Relaxed point defects in Ge3As2P (C2/m)

Each is one defect in a periodic cell, named by the atoms that it adds and removes. Nearby atoms may have rearranged, and its site needn't be the most stable one. Unless it was free, the lattice is the bulk crystal's, which may come from another functional.

As in place of one Ge atom (As17Ge23P8, charge -1), relaxed in r2SCAN+rVV10:
48
Lattice="-7.9041 5.5934 -0.5742 -2.8507 3.729 9.096 7.9041 9.3224 0.5742" pbc="T T T"
As -5.672 7.367 0.036
As -7.11 5.394 0.375
As 2.486 9.189 0.534
As 2.86 12.91 0.474
As 2.295 5.467 0.574
Ge 1.084 11.198 0.795
Ge 0.832 7.416 0.913
Ge 0.653 3.649 0.961
Ge -4.96 7.424 2.387
Ge -4.908 11.138 2.352
P -3.428 12.958 2.716
P -3.472 5.64 2.822
P -3.531 9.268 2.774
Ge 3.148 9.279 2.896
As -0.293 11.207 2.885
Ge 3.156 13.038 2.886
As -0.549 3.783 3.142
As -0.421 7.53 3.06
As -0.581 14.96 3.126
P 4.564 11.129 3.34
Ge -7.19 7.483 3.461
Ge 0.873 13.095 3.906
Ge 0.79 5.627 4.032
Ge 0.926 9.36 3.958
Ge -3.768 9.299 5.114
Ge -3.636 13.033 5.053
Ge -3.725 5.576 5.161
Ge 4.315 11.185 5.656
P -7.412 7.521 5.781
As -2.34 3.735 6.011
As -2.413 11.126 6.002
As -2.324 14.883 5.972
Ge -5.999 5.613 6.17
As -2.54 7.455 6.177
Ge -5.986 9.37 6.189
P 0.676 9.368 6.297
P 0.626 13.01 6.252
P 0.588 5.69 6.368
Ge 2.065 7.508 6.733
Ge 2.093 11.21 6.721
Ge -3.649 11.211 8.16
Ge -3.529 14.988 8.153
Ge -3.901 7.448 8.27
As -5.312 9.448 8.544
As -5.128 13.139 8.513
As -5.605 5.678 8.574
Ge 4.209 13.246 8.759
As 2.767 11.229 9.076

As in place of one Ge atom (As17Ge23P8, charge -3), loosely relaxed in r2SCAN+rVV10:
48
Lattice="-7.9041 5.5934 -0.5742 -2.8507 3.729 9.096 7.9041 9.3224 0.5742" pbc="T T T"
As -5.535 7.462 -0.052
Ge -7.092 5.59 0.313
As 2.515 9.32 0.348
As 2.407 5.608 0.521
As 2.411 13.081 0.468
Ge 0.818 3.747 0.868
Ge 0.906 7.53 0.87
Ge 0.927 11.166 0.896
Ge -4.825 7.48 2.298
Ge -4.819 11.22 2.309
P -3.435 5.626 2.693
P -3.414 9.339 2.664
P -3.411 13.077 2.742
Ge 3.06 9.361 2.866
Ge 2.994 13.1 2.879
As -0.429 3.735 3.028
As -0.362 7.518 3.046
As -0.289 11.23 3.103
As -0.362 14.871 3.09
P 4.434 11.258 3.342
Ge -7.047 7.448 3.409
Ge 0.859 5.596 3.967
Ge 0.926 9.334 4.123
Ge 0.93 13.08 4.292
Ge -3.689 5.68 5.047
Ge -3.654 9.341 4.999
Ge -3.713 13.09 5.052
Ge 3.932 11.233 5.631
P -7.276 7.46 5.754
As -2.518 3.69 5.955
As -2.323 7.497 5.965
As -2.385 11.208 5.957
As -2.525 15.014 5.975
Ge -5.864 9.289 6.094
P 0.626 5.548 6.302
P 0.478 9.224 6.485
As 1.835 14.733 6.5
Ge 1.975 7.429 6.737
P 0.074 12.762 6.928
Ge 1.712 11.159 6.954
Ge -3.652 7.425 8.086
Ge -3.607 11.164 8.138
Ge -3.642 14.89 8.198
As -5.276 5.604 8.357
As -5.19 9.309 8.452
As -5.192 13.01 8.508
Ge 4.202 13.055 8.715
As 2.709 11.154 9.199

P in place of one Ge atom (As16Ge23P9, charge -1), loosely relaxed in r2SCAN+rVV10:
48
Lattice="-7.9041 5.5934 -0.5742 -2.8507 3.729 9.096 7.9041 9.3224 0.5742" pbc="T T T"
As -5.536 7.482 -0.072
Ge -7.077 5.612 0.322
As 2.384 13.063 0.509
As 2.39 5.6 0.556
As 2.403 9.329 0.565
Ge 0.816 3.75 0.905
Ge 0.832 7.472 0.897
Ge 0.848 11.205 0.916
Ge -4.684 3.814 2.242
Ge -4.676 7.401 2.234
Ge -4.802 11.186 2.333
P -3.18 5.595 2.44
P -3.366 9.325 2.685
P -3.406 13.057 2.744
Ge 3.101 9.339 2.925
As -0.409 7.469 3.049
As -0.344 3.677 3.102
As -0.333 11.258 3.102
As -0.331 14.923 3.099
P 4.507 11.198 3.331
Ge -6.876 7.413 3.443
Ge 0.876 5.585 3.991
Ge 0.877 9.318 3.996
Ge 1.026 13.094 4.032
Ge -3.743 9.284 5.02
P -4.051 5.608 5.05
Ge -3.659 13.049 5.081
P -7.329 7.469 5.746
Ge 4.119 11.226 5.658
As -2.687 3.91 5.997
As -2.675 7.26 5.993
As -2.419 11.11 6.019
As -2.429 14.962 6.028
Ge -5.917 9.327 6.161
P 0.585 5.6 6.311
P 0.574 9.266 6.326
Ge -5.989 5.598 6.402
P 0.573 13.048 6.352
Ge 2.014 7.428 6.725
Ge 1.929 11.156 6.779
Ge -3.68 11.135 8.169
Ge -3.665 14.898 8.19
Ge -3.789 7.435 8.251
As -5.216 13.03 8.508
As -5.318 9.34 8.573
As -5.324 5.592 8.781
Ge 4.122 13.069 8.822
As 2.634 11.142 9.132

P in place of one Ge atom (As16Ge23P9, charge -3), loosely relaxed in r2SCAN+rVV10:
48
Lattice="-7.9041 5.5934 -0.5742 -2.8507 3.729 9.096 7.9041 9.3224 0.5742" pbc="T T T"
As -5.504 7.532 -0.102
Ge -7.002 5.613 0.285
As 2.46 13.057 0.413
As 2.332 5.587 0.539
As 2.408 9.329 0.518
Ge 0.754 3.721 0.935
Ge 0.809 7.482 0.895
Ge 0.882 11.234 0.914
Ge -4.735 7.473 2.236
Ge -4.853 11.205 2.326
P -3.294 5.64 2.617
P -3.398 9.38 2.693
P -3.428 13.054 2.73
Ge 3.153 13.118 2.806
Ge 3.082 9.343 2.899
As -0.41 7.494 3.063
As -0.241 14.92 3.067
As -0.377 3.624 3.234
As -0.281 11.323 3.162
P 4.509 11.194 3.284
Ge -6.853 7.39 3.583
Ge 0.833 5.58 4.036
Ge 0.881 9.347 4.041
Ge 1.081 13.138 4.191
Ge -4.023 5.547 4.923
Ge -3.716 9.286 5.041
Ge -3.73 13.051 5.059
Ge 4.24 11.208 5.624
As -2.433 3.816 5.872
As -2.563 7.32 5.948
P -7.457 7.316 5.978
As -2.45 11.159 6.005
As -2.386 14.88 5.989
Ge -5.982 9.239 6.078
P 0.574 5.571 6.37
P 0.582 9.333 6.373
Ge 1.946 7.456 6.747
Ge 1.968 11.254 6.705
P 0.462 13.16 6.656
P 1.635 14.887 7.096
Ge -3.755 7.415 8.156
Ge -3.708 11.151 8.157
Ge -3.627 14.901 8.161
As -5.302 9.313 8.452
As -5.216 13.056 8.516
As -5.295 5.504 8.648
Ge 4.27 13.057 8.688
As 2.727 11.181 9.056

P in place of one Ge atom (As32Ge47P17, charge +1), relaxed in r2SCAN+rVV10:
96
Lattice="-5.0534 -5.5934 -9.6703 10.7548 -1.8645 -8.5218 -2.8507 -11.1869 9.096" pbc="T T T"
As 5.233 -7.46 -15.118
Ge 6.489 -5.592 -14.165
Ge 1.979 -9.32 -13.106
As 3.253 -11.185 -12.156
As 3.235 -7.451 -12.15
P 6.291 -9.331 -11.845
P 6.287 -5.591 -11.836
Ge 2.02 -14.928 -10.005
Ge 2.012 -11.192 -10.002
Ge 2.005 -7.456 -9.992
As 0.459 -13.059 -9.658
As 0.45 -9.324 -9.659
As 0.439 -5.593 -9.636
As -2.672 -7.438 -9.067
As 8.35 -3.728 -9.084
Ge -4.266 -5.595 -8.74
As 5.201 -13.053 -8.516
As 5.208 -9.332 -8.506
As 5.198 -5.601 -8.511
Ge 3.649 -14.921 -8.173
Ge 3.638 -11.187 -8.175
Ge 3.643 -7.467 -8.175
Ge 3.64 -3.731 -8.174
Ge -2.038 -14.92 -6.72
Ge -2.03 -11.199 -6.737
Ge -2.053 -7.486 -6.698
Ge -2.063 -3.701 -6.695
As -5.512 -9.332 -6.621
P -0.638 -16.786 -6.32
P -0.626 -13.061 -6.334
P -0.625 -9.334 -6.341
Ge 5.863 -13.04 -6.163
Ge 5.872 -9.323 -6.153
P -0.69 -5.596 -6.171
Ge 5.871 -5.597 -6.158
Ge 5.868 -1.865 -6.154
As 2.39 -14.91 -6.024
As 2.4 -11.188 -6.019
As 2.408 -7.459 -6.023
As 2.401 -3.74 -6.023
P 7.275 -7.464 -5.765
P 7.269 -3.733 -5.763
Ge -4.236 -11.194 -5.656
Ge -4.26 -7.465 -5.654
Ge 3.666 -13.054 -5.065
Ge 3.672 -9.325 -5.071
Ge 3.677 -5.6 -5.068
Ge 3.667 -1.879 -5.068
Ge -0.898 -16.778 -3.995
Ge -0.868 -13.04 -4.006
Ge -0.887 -9.334 -4.023
P -0.963 -5.591 -3.973
Ge 7.025 -11.198 -3.434
Ge 7.048 -7.466 -3.436
P -4.48 -14.91 -3.306
P -4.486 -11.189 -3.327
As 0.386 -14.916 -3.05
As 0.327 -7.374 -3.118
As 0.326 -3.811 -3.121
As 0.42 -11.168 -3.046
Ge -3.1 -16.793 -2.894
Ge -3.072 -13.05 -2.92
Ge -3.074 -9.345 -2.919
Ge -3.11 -5.597 -2.879
P 3.412 -13.046 -2.737
P 3.432 -9.31 -2.744
P 3.447 -5.599 -2.741
P 3.412 -1.886 -2.74
As 8.313 -9.341 -2.489
Ge 4.82 -14.903 -2.334
Ge 4.823 -11.191 -2.337
Ge 4.85 -7.464 -2.345
Ge 4.838 -3.737 -2.343
Ge -0.848 -14.922 -0.896
Ge -0.833 -11.186 -0.899
Ge -0.842 -7.46 -0.898
Ge -0.837 -3.721 -0.899
As -2.401 -13.046 -0.567
As -2.404 -9.319 -0.569
As -2.389 -5.587 -0.555
Ge 7.067 -13.055 -0.328
As -5.536 -14.935 0.036
As 5.503 -11.191 0.014
As 2.354 -13.057 0.588
As 2.367 -9.339 0.589
As 2.379 -5.605 0.57
Ge 0.793 -11.191 0.93
Ge 0.816 -7.464 0.913
Ge 0.831 -3.73 0.913
P -3.484 -13.048 2.753
P -3.48 -9.327 2.763
As -0.454 -11.2 3.08
As -0.448 -7.467 3.059
Ge 0.812 -9.334 4.032
Ge -3.754 -13.041 5.072
As -2.441 -11.209 6.043

Ge in place of one P atom (As32Ge49P15, charge -1), relaxed in r2SCAN+rVV10:
96
Lattice="-5.0534 -5.5934 -9.6703 10.7548 -1.8645 -8.5218 -2.8507 -11.1869 9.096" pbc="T T T"
As 5.359 -7.454 -15.137
Ge 6.661 -5.589 -14.222
Ge 2.015 -9.311 -13.117
As 3.287 -11.177 -12.162
As 3.295 -7.454 -12.167
P 6.385 -9.3 -11.893
P 6.391 -5.607 -11.893
Ge 2.043 -14.903 -10.009
Ge 2.038 -11.175 -10.011
Ge 2.034 -7.45 -10.02
As 0.474 -13.04 -9.68
As 0.47 -9.31 -9.679
As 0.466 -5.585 -9.69
As -2.658 -7.495 -9.118
As 8.395 -3.714 -9.107
Ge -4.176 -5.592 -8.772
As 5.238 -13.043 -8.52
As 5.224 -9.314 -8.523
As 5.228 -5.59 -8.527
Ge 3.672 -14.905 -8.182
Ge 3.67 -11.182 -8.179
Ge 3.66 -7.448 -8.184
Ge 3.664 -3.726 -8.184
Ge -1.89 -7.437 -6.788
Ge -1.887 -3.738 -6.796
Ge -1.985 -14.926 -6.746
Ge -1.994 -11.207 -6.736
As -5.455 -9.309 -6.595
Ge -0.236 -5.592 -6.533
P -0.571 -16.788 -6.364
P -0.588 -9.372 -6.36
P -0.589 -13.068 -6.347
Ge 5.915 -13.024 -6.165
Ge 5.903 -9.305 -6.167
Ge 5.891 -5.583 -6.171
Ge 5.915 -1.859 -6.175
As 2.452 -14.93 -6.023
As 2.437 -11.189 -6.021
As 2.416 -7.468 -6.029
As 2.423 -3.712 -6.03
P 7.303 -7.441 -5.777
P 7.307 -3.73 -5.775
Ge -4.196 -11.189 -5.658
Ge -4.102 -7.466 -5.699
Ge 3.714 -13.058 -5.084
Ge 3.708 -9.326 -5.074
Ge 3.683 -5.593 -5.09
Ge 3.719 -1.859 -5.084
Ge -0.723 -5.586 -4.093
Ge -0.824 -16.777 -4.035
Ge -0.822 -13.052 -4.019
Ge -0.802 -9.313 -4.03
Ge 7.086 -11.175 -3.45
Ge 7.067 -7.442 -3.447
P -4.434 -14.904 -3.34
P -4.424 -11.175 -3.331
As 0.445 -14.921 -3.065
As 0.449 -11.191 -3.068
Ge -3.031 -16.773 -2.957
Ge -3.008 -9.318 -2.95
As 0.457 -7.462 -3.033
Ge -2.929 -5.596 -2.985
As 0.456 -3.719 -3.027
Ge -3.028 -13.046 -2.938
P 3.488 -13.057 -2.756
P 3.456 -5.587 -2.76
P 3.467 -1.848 -2.764
P 3.474 -9.33 -2.746
As 8.342 -9.304 -2.492
Ge 4.906 -14.92 -2.374
Ge 4.887 -11.194 -2.361
Ge 4.863 -7.455 -2.363
Ge 4.862 -3.724 -2.366
Ge -0.814 -14.915 -0.92
Ge -0.802 -11.187 -0.919
Ge -0.806 -7.464 -0.905
Ge -0.812 -3.732 -0.903
As -2.371 -13.045 -0.581
As -2.37 -9.326 -0.586
As -2.37 -5.595 -0.599
Ge 7.132 -13.055 -0.342
As -5.508 -14.88 -0.031
As 5.557 -11.191 -0.01
As 2.384 -13.059 0.569
As 2.388 -9.325 0.573
As 2.382 -5.598 0.58
Ge 0.828 -11.187 0.912
Ge 0.823 -7.459 0.92
Ge 0.813 -3.73 0.919
P -3.435 -13.003 2.732
P -3.443 -9.302 2.742
As -0.409 -11.181 3.067
As -0.413 -7.462 3.072
Ge 0.868 -9.324 4.009
Ge -3.648 -13.047 5.065
As -2.392 -11.173 6.019

Ge in place of one As atom (As31Ge49P16, charge -1), relaxed in r2SCAN+rVV10:
96
Lattice="-5.0534 -5.5934 -9.6703 10.7548 -1.8645 -8.5218 -2.8507 -11.1869 9.096" pbc="T T T"
Ge 5.049 -7.457 -15.109
Ge 6.454 -5.66 -14.167
Ge 2.025 -9.319 -13.126
As 3.282 -11.19 -12.167
As 3.297 -7.457 -12.173
P 6.299 -9.338 -11.826
P 6.3 -5.568 -11.828
Ge 2.038 -14.917 -10.002
Ge 2.038 -11.186 -10.012
Ge 2.04 -7.459 -10.019
As 0.474 -13.047 -9.671
As 0.474 -9.32 -9.674
As 0.477 -5.59 -9.671
As -2.709 -7.443 -9.083
As 8.391 -3.702 -9.104
Ge -4.311 -5.59 -8.685
As 5.228 -13.057 -8.517
As 5.225 -9.328 -8.519
As 5.233 -5.604 -8.516
Ge 3.666 -14.921 -8.17
Ge 3.665 -11.192 -8.181
Ge 3.662 -7.46 -8.185
Ge 3.678 -3.731 -8.186
Ge -2.007 -14.918 -6.737
Ge -2.016 -11.176 -6.734
Ge -2.091 -7.457 -6.708
Ge -2.084 -3.726 -6.712
As -5.482 -9.338 -6.59
P -0.575 -16.781 -6.357
P -0.613 -13.047 -6.352
P -0.63 -9.308 -6.347
P -0.666 -5.599 -6.342
Ge 5.895 -13.05 -6.163
Ge 5.888 -9.316 -6.165
Ge 5.899 -5.594 -6.161
Ge 5.929 -1.867 -6.175
As 2.43 -14.9 -6.014
As 2.428 -11.187 -6.024
As 2.422 -7.457 -6.028
As 2.443 -3.726 -6.028
P 7.298 -7.465 -5.77
P 7.329 -3.742 -5.783
Ge -4.214 -11.191 -5.651
Ge -4.308 -7.397 -5.646
Ge 3.698 -13.053 -5.075
Ge 3.691 -9.323 -5.078
Ge 3.701 -5.601 -5.077
Ge 3.725 -1.866 -5.082
Ge -0.829 -16.781 -4.029
Ge -0.845 -13.046 -4.024
Ge -0.86 -9.313 -4.022
Ge -0.883 -5.59 -4.02
Ge 7.058 -11.181 -3.456
Ge 7.061 -7.46 -3.444
P -4.443 -14.918 -3.323
P -4.446 -11.19 -3.322
As 0.432 -14.911 -3.075
As 0.421 -11.177 -3.079
As 0.407 -7.448 -3.073
As 0.403 -3.734 -3.073
Ge -3.031 -16.781 -2.933
Ge -3.042 -13.054 -2.93
Ge -3.051 -9.323 -2.922
Ge -3.078 -5.592 -2.92
P 3.46 -9.318 -2.75
P 3.472 -1.862 -2.756
P 3.459 -13.044 -2.749
P 3.467 -5.587 -2.749
As 8.329 -9.325 -2.491
Ge 4.864 -11.189 -2.359
Ge 4.863 -7.46 -2.355
Ge 4.877 -3.729 -2.362
Ge 4.859 -14.917 -2.349
Ge -0.807 -14.918 -0.918
Ge -0.806 -11.19 -0.917
Ge -0.824 -7.454 -0.914
Ge -0.823 -3.723 -0.908
As -2.371 -13.051 -0.576
As -2.371 -9.328 -0.57
As -2.387 -5.587 -0.569
Ge 7.134 -13.05 -0.353
As -5.556 -14.936 0.011
As 5.54 -11.196 -0.016
As 2.395 -13.058 0.57
As 2.376 -9.318 0.578
As 2.37 -5.589 0.582
Ge 0.827 -11.193 0.909
Ge 0.808 -7.45 0.913
Ge 0.805 -3.72 0.924
P -3.48 -13.069 2.741
P -3.461 -9.317 2.74
As -0.413 -11.199 3.062
As -0.424 -7.464 3.071
Ge 0.846 -9.329 4.018
Ge -3.708 -13.049 5.065
As -2.427 -11.186 5.992
